Relaxed surfaces of Ge5Pd5Mg3Li13Te3 (R3m)

Miller indices refer to the conventional cell with roughly a = 4.4 Å, c = 87.3 Å. A slab's termination, or an adsorbate's site, needn't be the most stable one. Unless it was free, the lattice is the bulk crystal's, which may come from another functional.

A (0001) slab (5 Ge, 13 Li, 3 Mg, 5 Pd and 3 Te atoms), relaxed in PBEsol with the first 21 atoms held:
29
Lattice="4.3613 0 0 -2.1807 3.777 0 0 0 41.6615" pbc="T T F"
Ge 0 2.518 11.997
Pd 0 0 12.589
Mg 2.181 1.259 13.557
Li 0 2.518 14.668
Ge 0 0 15.311
Pd 2.181 1.259 16.207
Li 0 2.518 17.154
Li 0 0 17.867
Ge 2.181 1.259 18.791
Pd 0 2.518 19.722
Mg 0 0 20.566
Li 2.181 1.259 21.47
Ge 0 2.518 22.384
Pd 0 0 23.258
Mg 2.181 1.259 24.15
Li 0 2.518 25.127
Ge 0 0 25.924
Pd 2.181 1.259 26.756
Li 0 2.518 27.599
Li 0 0 28.501
Te 2.181 1.259 29.603
Li 0 0 7.313
Te 2.181 1.259 8.08
Li 0 2.518 9.178
Li 2.181 1.259 10.823
Li 0 2.518 30.707
Li 2.181 1.259 32.438
Te 0 2.518 33.501
Li 0 0 34.286

A (0001) slab (5 Ge, 13 Li, 3 Mg, 5 Pd and 3 Te atoms), relaxed in PBEsol with the first 20 atoms held:
29
Lattice="4.3613 0 0 -2.1807 3.777 0 0 0 42.5686" pbc="T T F"
Te 0 2.518 12.122
Li 0 0 13.16
Li 0 2.518 14.969
Te 0 0 15.915
Li 2.181 1.259 17.014
Li 0 0 18.659
Ge 2.181 1.259 19.806
Pd 0 2.518 20.399
Mg 0 0 21.366
Li 2.181 1.259 22.477
Ge 0 2.518 23.12
Pd 0 0 24.016
Li 2.181 1.259 24.963
Li 0 2.518 25.676
Ge 0 0 26.6
Pd 2.181 1.259 27.532
Mg 0 2.518 28.375
Li 0 0 29.279
Ge 2.181 1.259 30.193
Pd 0 2.518 31.067
Li 0 0 7.512
Te 2.181 1.259 8.295
Li 0 2.518 9.344
Li 2.181 1.259 11.113
Mg 0 0 31.895
Li 2.181 1.259 32.999
Ge 0 2.518 34.055
Pd 0 0 34.41
Li 2.181 1.259 35.53
